Relaxed surfaces of La2Sn5 (Cmmm)

Miller indices refer to the conventional cell with roughly a = 4.6 Å, b = 35.8 Å, c = 4.7 Å. A slab's termination, or an adsorbate's site, needn't be the most stable one. Unless it was free, the lattice is the bulk crystal's, which may come from another functional.

A (191) slab (20 La and 50 Sn atoms), relaxed in r2SCAN+rVV10:
70
Lattice="6.5941 0 0 1.3825 23.3535 0 0 0 28.4055" pbc="T T F"
Sn 6.309 19.057 8.405
Sn 1.29 21.63 8.481
Sn 4.733 21.616 8.503
La 3.007 18.749 8.567
Sn 1.609 1.641 8.832
La 4.901 1.201 8.932
Sn 3.194 4.206 8.987
Sn 6.591 4.186 8.968
La 1.538 7.134 9.411
Sn 4.843 7.562 9.387
Sn 3.207 10.063 9.624
Sn 6.36 10.126 9.693
La 4.669 13.002 10.081
Sn 1.355 13.665 10.441
Sn 3.052 16.062 10.433
La 6.359 16.707 10.98
Sn 1.35 19.612 11.149
Sn 4.677 19.586 11.154
Sn 6.316 22.411 11.321
La 3.018 22.53 11.425
Sn 3.249 2.174 11.579
Sn 6.579 2.167 11.584
Sn 1.618 5.108 11.905
La 4.917 5.081 11.894
Sn 3.241 8.083 12.11
Sn 6.47 8.076 12.104
La 1.531 10.915 12.458
Sn 4.813 11.403 12.903
Sn 6.387 13.968 12.979
La 3.078 14.604 13.476
Sn 1.404 17.462 13.703
Sn 4.708 17.469 13.713
Sn 3.042 20.321 13.932
La 6.34 20.418 13.986
Sn 0 0 14.203
Sn 3.297 0 14.203
La 1.636 2.936 14.419
Sn 4.934 3.032 14.474
Sn 3.268 5.884 14.693
Sn 6.572 5.891 14.702
La 4.898 8.749 14.93
Sn 1.59 9.385 15.426
Sn 3.164 11.95 15.503
La 6.446 12.438 15.948
Sn 1.506 15.277 16.302
Sn 4.736 15.271 16.296
Sn 6.359 18.246 16.501
La 3.06 18.273 16.512
Sn 1.397 21.187 16.822
Sn 4.727 21.179 16.826
La 4.959 0.824 16.98
Sn 1.661 0.943 17.085
Sn 6.627 3.742 17.256
Sn 3.299 3.768 17.251
La 1.617 6.646 17.426
Sn 4.925 7.291 17.973
Sn 6.622 9.688 17.965
La 3.308 10.352 18.325
Sn 1.616 13.227 18.713
Sn 4.77 13.291 18.781
Sn 3.133 15.791 19.019
La 6.439 16.219 18.994
Sn 4.783 19.148 19.419
Sn 1.386 19.168 19.438
La 3.076 22.152 19.474
Sn 6.368 21.712 19.573
La 4.97 4.605 19.839
Sn 3.244 1.737 19.902
Sn 6.687 1.724 19.924
Sn 1.667 4.297 20

A (021) slab (24 La and 60 Sn atoms), relaxed in r2SCAN+rVV10:
84
Lattice="9.2415 0 0 -2.3104 18.6402 0 0 0 29.2962" pbc="T T F"
Sn 4.618 17.775 7.881
Sn 2.433 15.49 8.369
Sn 6.805 15.494 8.372
La 2.31 7.01 8.543
La 6.931 7.016 8.528
Sn 4.619 13.386 8.835
Sn -0.001 13.468 8.844
Sn 0.008 4.686 9.014
Sn 4.611 4.683 9.006
La 6.93 2.202 9.486
La 2.31 2.188 9.553
Sn 2.301 10.221 9.732
Sn 6.942 10.241 9.726
Sn 2.348 18.413 9.81
Sn 6.891 18.415 9.808
Sn -0.011 8.474 10.348
Sn 4.631 8.493 10.34
La -0.001 16.31 10.835
Sn 2.331 13.871 11.01
Sn 6.91 13.872 11.012
La 4.621 16.255 10.994
Sn 2.313 5.205 11.096
Sn 6.927 5.228 11.072
Sn 0.002 2.816 11.713
Sn 4.618 2.808 11.713
La 4.621 11.627 11.914
La 0 11.654 11.889
Sn 6.933 0.546 12.329
Sn 2.306 0.553 12.394
La 2.312 8.214 12.775
La 6.929 8.197 12.792
Sn 2.273 16.667 13.13
Sn 6.968 16.664 13.131
Sn -0.003 5.948 13.478
Sn 4.622 5.943 13.481
Sn -0.001 14.488 13.656
Sn 4.624 14.451 13.721
La 6.932 3.489 13.943
La 2.31 3.5 14.008
Sn 2.315 11.449 14.405
Sn 6.927 11.435 14.413
Sn 0 1.187 14.648
Sn 4.621 1.187 14.648
Sn 0.004 9.58 14.883
Sn 4.617 9.566 14.891
La 4.621 17.515 15.288
La -0.001 17.525 15.353
Sn 6.932 6.526 15.64
Sn 2.307 6.563 15.575
Sn 2.309 15.071 15.816
Sn 6.934 15.067 15.818
Sn 4.658 4.348 16.166
Sn -0.037 4.351 16.165
La 0.002 12.818 16.504
La 4.619 12.801 16.521
Sn 6.936 1.822 16.902
Sn 2.309 1.829 16.967
La 2.31 9.387 17.382
La 6.931 9.361 17.407
Sn 2.313 18.206 17.583
Sn 6.929 18.199 17.584
Sn 0.004 15.787 18.225
Sn 4.618 15.81 18.2
La 2.31 4.76 18.302
Sn 0.021 7.143 18.285
Sn 4.601 7.144 18.286
La 6.932 4.704 18.461
Sn 6.942 12.54 18.949
Sn 2.3 12.521 18.956
Sn 0.04 2.599 19.488
Sn 4.583 2.602 19.486
Sn -0.011 10.774 19.57
Sn 4.63 10.794 19.564
La 6.932 0.187 19.743
La 2.311 0.172 19.81
Sn 2.321 16.332 20.29
Sn 6.923 16.329 20.282
Sn 6.932 7.547 20.453
Sn 2.313 7.628 20.461
La 0 13.999 20.768
La 4.621 14.005 20.753
Sn 0.126 5.521 20.925
Sn 4.498 5.525 20.927
Sn 2.313 3.24 21.415

A (1 11 1) slab (20 La and 50 Sn atoms), relaxed in r2SCAN+rVV10:
70
Lattice="6.5941 0 0 -1.9737 25.5745 0 0 0 29.3707" pbc="T T F"
Sn 2.974 21.849 8.507
La -0.323 21.718 8.592
Sn 1.444 24.462 8.852
Sn 4.493 24.466 8.851
Sn 1.621 2.117 9.44
La 4.92 1.782 9.569
Sn 0.042 4.691 9.917
Sn 3.184 4.704 9.909
La 1.564 7.605 10.654
Sn 4.862 7.974 10.685
Sn -0.304 19.252 10.698
La 2.991 19.323 10.91
Sn 3.221 10.476 11.07
Sn -0.262 10.493 11.251
Sn 1.32 22.151 11.314
Sn 4.629 22.151 11.313
La 4.665 13.354 11.84
La -0.328 25.025 11.836
Sn 2.968 24.991 11.75
Sn 0.014 2.416 12.279
Sn 3.227 2.427 12.268
Sn 1.366 13.97 12.283
Sn 3.036 16.345 12.487
Sn 1.618 5.27 12.832
La 4.911 5.281 12.896
La -0.268 16.919 13.067
Sn 3.28 8.269 13.423
Sn -0.061 8.214 13.457
Sn 1.325 19.769 13.623
Sn 4.67 19.768 13.614
La 1.56 11.038 14.011
Sn -0.312 22.629 14.148
La 2.984 22.662 14.181
Sn 4.841 11.495 14.504
Sn 0 0 14.685
Sn 3.297 0 14.685
Sn -0.221 14.079 14.866
La 1.636 2.913 15.19
Sn 4.932 2.945 15.223
La 3.06 14.537 15.36
Sn 3.295 5.806 15.747
Sn -0.05 5.807 15.757
Sn 1.341 17.306 15.948
Sn 4.681 17.36 15.914
La 4.888 8.655 16.304
La -0.291 20.294 16.474
Sn 3.002 20.305 16.539
Sn 1.584 9.23 16.884
Sn 3.255 11.605 17.088
Sn 1.394 23.147 17.102
Sn 4.607 23.158 17.092
La 4.948 0.549 17.535
La -0.044 12.221 17.53
Sn 1.653 0.584 17.62
Sn -0.008 3.423 18.058
Sn 3.301 3.424 18.057
Sn 4.883 15.082 18.12
Sn 1.399 15.098 18.301
La 1.63 6.252 18.46
Sn 4.924 6.323 18.673
Sn -0.242 17.6 18.686
La 3.056 17.969 18.717
Sn 1.436 20.871 19.461
Sn 4.579 20.883 19.454
La -0.299 23.793 19.802
Sn 2.999 23.457 19.93
Sn 0.128 1.108 20.52
Sn 3.177 1.112 20.519
La 4.944 3.856 20.779
Sn 1.647 3.726 20.863

A (010) slab (4 La and 10 Sn atoms), relaxed in r2SCAN+rVV10:
14
Lattice="4.6207 0 0 0 4.7043 0 0 0 31.7284" pbc="T T F"
Sn 0 2.352 8.493
La 2.31 0 8.692
Sn 0 0 10.967
Sn 2.31 2.352 10.96
La 2.31 0 13.368
Sn 0 2.352 13.413
Sn 0 0 15.864
Sn 2.31 2.352 15.864
Sn 0 2.352 18.316
La 2.31 0 18.361
Sn 0 0 20.762
Sn 2.31 2.352 20.769
La 2.31 0 23.036
Sn 0 2.352 23.235

A (110) slab (24 La and 60 Sn atoms), relaxed in r2SCAN+rVV10:
84
Lattice="9.4087 0 0 0 18.1842 0 0 0 29.3898" pbc="T T F"
Sn 0 0.515 7.727
Sn 2.319 2.469 7.933
Sn 7.09 2.469 7.933
Sn 0 4.621 7.872
Sn 4.704 6.153 7.962
Sn 2.291 7.797 8.892
Sn 7.118 7.797 8.892
La 0 10.413 9.353
La 4.704 10.386 9.357
Sn 2.367 13.01 9.495
Sn 7.042 13.01 9.495
La 0 15.638 9.691
La 4.704 15.674 9.775
Sn 2.276 18.159 9.805
Sn 7.133 18.159 9.805
Sn 2.347 4.788 9.982
Sn 7.062 4.788 9.982
La 4.704 2.335 10.405
La 0 2.375 10.671
La 0 6.761 11.233
La 4.704 6.757 11.352
Sn 2.357 9.333 11.396
Sn 7.052 9.333 11.396
Sn 0 12.801 11.529
Sn 4.704 12.812 11.54
Sn 2.36 15.123 11.922
Sn 7.049 15.123 11.922
Sn 0 17.697 12.236
Sn 4.704 17.732 12.313
Sn 2.406 1.914 12.812
Sn 7.003 1.914 12.812
Sn 4.704 4.113 13.181
Sn 0 4.219 13.27
Sn 2.32 7.305 13.552
Sn 7.089 7.305 13.552
La 4.704 10.134 13.647
La 0 10.166 13.675
Sn 2.347 12.508 14.047
Sn 7.062 12.508 14.047
La 0 15.021 14.203
La 4.704 15.014 14.293
Sn 2.352 17.304 14.695
Sn 7.057 17.304 14.695
La 0 1.409 15.097
La 4.704 1.402 15.187
Sn 2.357 3.915 15.342
Sn 7.051 3.915 15.342
La 0 6.289 15.743
La 4.704 6.257 15.715
Sn 2.385 9.118 15.838
Sn 7.024 9.118 15.838
Sn 4.704 12.204 16.12
Sn 0 12.31 16.209
Sn 2.298 14.509 16.578
Sn 7.11 14.509 16.578
Sn 0 16.875 17.077
Sn 4.704 16.91 17.154
Sn 2.345 1.3 17.468
Sn 7.064 1.3 17.468
Sn 0 3.611 17.85
Sn 4.704 3.622 17.861
Sn 2.348 7.09 17.993
Sn 7.061 7.09 17.993
La 0 9.666 18.037
La 4.704 9.662 18.157
La 4.704 14.048 18.719
La 0 14.088 18.985
Sn 2.357 11.635 19.408
Sn 7.051 11.635 19.408
La 0 0.749 19.615
Sn 2.429 16.448 19.585
Sn 6.98 16.448 19.585
La 4.704 0.785 19.699
Sn 2.337 3.413 19.895
Sn 7.071 3.413 19.895
La 0 6.037 20.033
La 4.704 6.01 20.037
Sn 2.413 8.625 20.497
Sn 6.995 8.625 20.497
Sn 0 10.27 21.428
Sn 4.704 11.802 21.518
Sn 2.385 13.954 21.457
Sn 7.023 13.954 21.457
Sn 4.704 15.908 21.663

A (081) slab (32 La and 80 Sn atoms), relaxed in r2SCAN+rVV10:
112
Lattice="4.6207 0 0 0 52.1314 0 0 0 28.6612" pbc="T T F"
Sn 0 0.294 8.117
Sn 0 48.209 8.127
Sn 2.31 19.479 8.235
Sn 2.31 22.307 8.206
Sn 0 45.385 8.291
Sn 2.31 15.206 8.843
Sn 2.31 1.873 8.947
Sn 0 41.168 8.904
Sn 2.31 8.48 9.071
Sn 0 34.445 9.089
La 2.31 11.846 9.281
Sn 0 27.701 9.302
La 0 37.833 9.353
La 2.31 50.367 9.406
La 2.31 5.09 9.497
La 0 31.069 9.509
Sn 0 20.875 9.744
La 0 24.309 9.679
Sn 2.31 46.844 9.722
La 0 17.545 9.801
La 2.31 43.481 9.867
Sn 0 14.025 10.257
Sn 2.31 40.006 10.358
Sn 2.31 35.941 10.593
Sn 0 6.995 10.741
Sn 0 10.054 10.678
Sn 2.31 29.239 10.843
Sn 2.31 32.904 10.863
Sn 2.31 26.158 11.05
Sn 0 3.44 11.109
Sn 0 52.079 11.129
Sn 0 48.774 11.332
Sn 2.31 22.734 11.483
Sn 2.31 18.817 11.924
Sn 0 44.844 11.928
La 2.31 15.221 12.427
Sn 2.31 11.87 12.475
Sn 0 37.926 12.546
La 0 41.269 12.51
La 2.31 1.659 12.748
Sn 2.31 5.078 12.671
La 2.31 8.475 12.666
Sn 0 31.131 12.691
La 0 34.57 12.69
Sn 2.31 50.418 12.786
Sn 0 24.371 12.928
La 0 27.767 12.852
La 0 21.024 13.126
La 2.31 47.094 13.079
Sn 0 17.492 13.369
Sn 2.31 43.569 13.402
Sn 0 13.534 14.048
Sn 2.31 39.482 14.003
Sn 0 10.298 14.119
Sn 2.31 32.78 14.244
Sn 2.31 36.328 14.227
Sn 0 3.322 14.434
Sn 0 6.87 14.417
Sn 2.31 29.352 14.542
Sn 2.31 26.116 14.613
Sn 0 0.168 14.658
Sn 2.31 22.158 15.292
Sn 0 48.213 15.26
La 2.31 18.626 15.535
La 0 44.687 15.582
Sn 2.31 15.279 15.733
La 2.31 11.883 15.809
La 0 37.991 15.913
Sn 0 41.364 15.875
La 2.31 5.081 15.971
Sn 2.31 8.519 15.97
La 0 31.175 15.995
Sn 0 34.572 15.99
Sn 2.31 1.724 16.115
La 0 24.429 16.234
Sn 0 27.78 16.186
La 2.31 50.513 16.151
Sn 0 20.833 16.737
Sn 2.31 46.938 16.733
Sn 0 16.916 17.178
Sn 2.31 43.008 17.329
Sn 2.31 39.703 17.532
Sn 0 13.492 17.611
Sn 2.31 36.21 17.552
Sn 0 6.746 17.798
Sn 0 10.411 17.818
Sn 2.31 32.656 17.92
Sn 2.31 29.596 17.983
Sn 0 3.709 18.069
Sn 0 51.775 18.303
Sn 2.31 25.625 18.404
La 0 48.3 18.795
Sn 2.31 18.776 18.917
La 2.31 22.105 18.86
Sn 0 44.937 18.939
La 2.31 15.341 18.983
La 2.31 8.582 19.153
La 0 34.56 19.164
La 2.31 1.817 19.309
La 0 41.415 19.256
Sn 2.31 11.95 19.359
La 0 27.805 19.38
Sn 2.31 5.205 19.572
Sn 0 31.171 19.59
Sn 0 37.777 19.714
Sn 0 24.444 19.818
Sn 2.31 50.614 19.757
Sn 0 20.171 20.427
Sn 2.31 46.397 20.37
Sn 0 17.343 20.455
Sn 2.31 39.357 20.545
Sn 2.31 43.572 20.534

A (151) slab (16 La and 40 Sn atoms), relaxed in r2SCAN+rVV10 with the first 21 atoms held:
56
Lattice="6.5941 0 0 1.5007 19.8304 0 0 0 27.4393" pbc="T T F"
Sn 1.56 9.372 11.508
Sn 3.238 5.83 11.702
Sn 6.535 5.849 11.71
La 1.619 2.904 12.177
Sn 4.916 3.056 12.246
Sn 0 0 12.662
Sn 3.297 0 12.662
Sn 3.179 16.774 13.078
La 6.476 16.926 13.147
Sn 1.56 13.981 13.614
Sn 4.857 14 13.623
Sn 6.535 10.459 13.817
La 3.238 11.156 14.135
La 1.619 7.305 14.188
Sn 4.916 8.002 14.506
Sn 3.297 4.479 14.709
Sn 6.594 4.46 14.7
La 4.975 1.534 15.175
Sn 1.678 1.686 15.245
Sn 1.56 18.46 15.661
Sn 4.857 18.46 15.661
Sn 6.385 13.166 7.907
La 3.106 13.799 8.308
La 1.419 10.102 8.394
Sn 4.728 10.878 8.578
Sn 6.598 7.135 8.771
Sn 3.095 7.184 8.758
Sn 1.594 4.649 9.179
La 4.885 4.294 9.296
Sn 3.394 1.313 9.723
Sn 6.472 1.333 9.714
Sn 6.442 18.502 10.068
La 3.143 18.314 10.282
Sn 4.851 15.408 10.524
Sn 1.464 15.404 10.628
Sn 3.145 11.907 10.936
La 4.854 8.691 11.204
La 6.435 12.543 11.222
La 3.195 15.501 16.118
Sn 6.506 15.554 16.112
Sn 4.954 12.596 16.583
Sn 1.662 12.528 16.747
Sn 3.288 8.817 16.83
La 4.968 5.839 17.081
La 6.639 9.688 17.07
Sn 1.65 6.086 17.363
Sn 6.726 3.108 17.682
Sn 3.138 3.221 17.69
La 1.695 0.159 18.038
Sn 6.496 19.679 18.188
Sn 4.938 17.116 18.647
Sn 1.517 17.113 18.686
Sn 4.263 10.725 19.048
La 6.508 14.2 19.01
Sn 3.29 13.699 19.175
Sn 1.527 11.365 19.656

A (191) slab (20 La and 50 Sn atoms), relaxed in r2SCAN+rVV10 with the first 26 atoms held:
70
Lattice="6.5941 0 0 1.3825 23.3535 0 0 0 28.0932" pbc="T T F"
La 3.238 10.403 12.108
Sn 1.56 13.268 12.33
Sn 4.857 13.284 12.343
Sn 3.179 16.105 12.529
La 6.476 16.234 12.635
Sn 1.501 19.166 12.912
Sn 4.798 19.166 12.912
La 3.12 22.097 13.189
Sn 6.417 22.226 13.295
Sn 3.356 1.694 13.481
Sn 6.653 1.709 13.494
La 4.975 4.574 13.716
Sn 1.678 5.166 14.203
Sn 3.297 7.718 14.167
La 6.594 8.309 14.654
Sn 1.619 11.19 14.889
Sn 4.916 11.174 14.876
Sn 6.535 14.011 15.075
La 3.238 14.14 15.181
Sn 1.56 17.072 15.458
Sn 4.857 17.072 15.458
La 6.476 20.003 15.735
Sn 3.179 20.132 15.841
Sn 1.501 22.953 16.027
Sn 4.798 22.969 16.04
La 1.737 2.48 16.262
Sn 1.551 23.232 7.966
Sn 4.568 23.259 7.977
Sn 4.945 3.366 8.223
La 1.637 3.028 8.27
Sn 3.36 5.903 8.43
Sn 6.474 5.974 8.4
La 4.808 8.854 8.781
Sn 1.537 9.588 9.138
Sn 3.17 12.2 9.264
La 6.459 12.55 9.673
Sn 1.75 15.221 9.77
Sn 4.769 15.41 9.804
Sn 6.417 18.58 10.094
La 3.123 18.337 10.227
Sn 1.409 21.294 10.191
Sn 4.795 21.285 10.183
Sn 1.674 0.794 10.59
La 4.975 0.963 10.721
Sn 6.567 3.92 10.923
Sn 3.303 3.905 10.957
La 1.627 6.746 11.211
Sn 4.933 7.163 11.567
Sn 6.52 9.805 11.63
Sn 5.051 3.058 16.725
Sn 6.651 5.702 16.804
La 3.361 6.129 17.155
Sn 1.671 8.971 17.365
Sn 5.012 8.966 17.391
Sn 3.295 11.898 17.646
La 6.594 12.005 17.656
Sn 4.969 14.971 18.016
Sn 1.52 14.995 18.058
La 3.234 17.902 18.147
Sn 6.522 17.646 18.233
Sn 1.59 20.843 18.56
Sn 4.563 21.085 18.621
La 5.117 0.35 18.713
Sn 1.812 0.708 19.17
Sn 3.445 3.289 19.24
La 6.771 3.995 19.597
Sn 5.103 6.848 19.992
Sn 1.615 6.907 19.979
La 3.347 9.657 20.015
Sn 6.638 9.444 20.056
